Relaxed structures: LiCl

In LiCl, every Cl atom was replaced by F or I. Each began in the structure of LiCl, and the atoms and the lattice relaxed within its symmetry.

LiCl (P63mc), relaxed in HSE06 (VASP):
{"group": "P6_3mc", "cell": {"a": 3.905, "c": 6.231}, "sites": [["Cl", "2b", "1/3", "2/3", 0.3819], ["Li", "2b", "1/3", "2/3", 0.9998]]}

LiCl (P63mc), relaxed in PBEsol+D3(BJ) (GPAW):
{"group": "P6_3mc", "cell": {"a": 3.862, "c": 6.087}, "sites": [["Cl", "2b", "1/3", "2/3", 0.3835], ["Li", "2b", "1/3", "2/3", 0.9982]]}

LiCl (P63mc), relaxed in OFR2 (VASP):
{"group": "P6_3mc", "cell": {"a": 3.848, "c": 6.136}, "sites": [["Cl", "2b", "1/3", "2/3", 0.3823], ["Li", "2b", "1/3", "2/3", 0.9994]]}

LiF (P63mc), relaxed in HSE06 (VASP):
{"group": "P6_3mc", "cell": {"a": 3.092, "c": 4.826}, "sites": [["F", "2b", "1/3", "2/3", 0.3852], ["Li", "2b", "1/3", "2/3", 0.9965]]}

LiI (P63mc), relaxed in HSE06 (VASP):
{"group": "P6_3mc", "cell": {"a": 4.54, "c": 7.357}, "sites": [["I", "2b", "1/3", "2/3", 0.3797], ["Li", "2b", "1/3", "2/3", 0.002]]}

LiI (P63mc), relaxed in PBEsol+D3(BJ) (GPAW):
{"group": "P6_3mc", "cell": {"a": 4.417, "c": 7.161}, "sites": [["I", "2b", "1/3", "2/3", 0.3795], ["Li", "2b", "1/3", "2/3", 0.0022]]}
